Monoclinic La2OsRu2Ni from first principles

This crystal was derived from La2Ru3Ni (R-3m; itself a constructed crystal) by replacing 33.3% of the Ru by Ir in an ordered pattern, then replacing Ir by Os.

VASP relaxed the cell in r2SCAN, with PBE PAW potentials (Ni, Ru_pv, La, Os), a 450 eV cutoff, Gaussian smearing of 0.1 eV. That geometry also served for RPA@r2SCAN (VASP). A copy was also relaxed with PBEsol (VASP).

Computing times, on virtual CPUs of a shared Intel Xeon server
Method | k-points | One run
r2SCAN (VASP) | 9×9×9 | not given
PBEsol (VASP) | 9×9×9 | not given
RPA@r2SCAN (VASP) | n/a | not given
PBEsol+DMFT (w2dynamics) | 8×8×8 | 13 min on 8 CPUs
One run is the wall time to compute the 6-atom cell from scratch, at fixed geometry with those k-points, plus any analysis of its bands, orbitals and charges, which differs between methods. The RPA's time for a cell covers about twenty starts of its program, on the primitive cell and several k-meshes, which count as one run. DMFT's k-points and times are for primitive cells, which can have fewer atoms, and one run covers its bands and all the iterations of its loop.

The properties listed below are for a state with no moment on Ni. The RPA's numerical error is about 5 meV per atom in a crystal with a clear gap and 15 in one without, or at times three times that, so it doesn't resolve smaller differences. Its formation energies count from magnetic elements whose own energies can be 0.1 to 0.2 eV per atom off. The density of states is a broadened average over interpolated bands, and can be 20% or more from the value at the Fermi level itself.

Formation energy (eV/atom): r2SCAN gives −0.219, PBEsol gives −0.176, RPA@r2SCAN gives −0.116
Volume per atom (Å³): r2SCAN gives 18.37, PBEsol gives 17.80
Density of states at E_F (states/eV per atom): r2SCAN gives 0.62, PBEsol gives 0.68

It has no band gap in r2SCAN, and the states at the Fermi level are mainly Ru d and Os d. r2SCAN in the program GPAW has no result, as it didn't converge within the allowed steps. Dynamical mean-field theory (PBEsol+DMFT in w2dynamics; U = 8.5 eV and J = 0.93 eV on Ni d; U = 4.7 eV and J = 0.62 eV on Ru d; no 4f states) describes the paramagnet at 600 K. Such results depend on U and J. The paramagnet is a Fermi liquid. It has a mass enhancement of 1.2 and no large unscreened d moment.

At 0 K, the machine-learned potential MACE-MPA-0 finds no imaginary vibration in a supercell of 48 atoms.

The crystal is monoclinic (C2/m). Its primitive cell in JSON:
{"lattice_angstrom": [[2.8229, 1.4322, 4.5066], [-2.8229, 1.4322, 4.5066], [0.0, -2.8967, 4.5137]], "species": ["Ni", "Os", "Ru", "Ru", "La", "La"], "fractional": [[0.0, 0.0, 0.0], [0.0, 0.0, 0.5], [0.5, 0.0, 0.0], [0.0, 0.5, 0.0], [0.3745, 0.3745, 0.3818], [0.6255, 0.6255, 0.6182]]}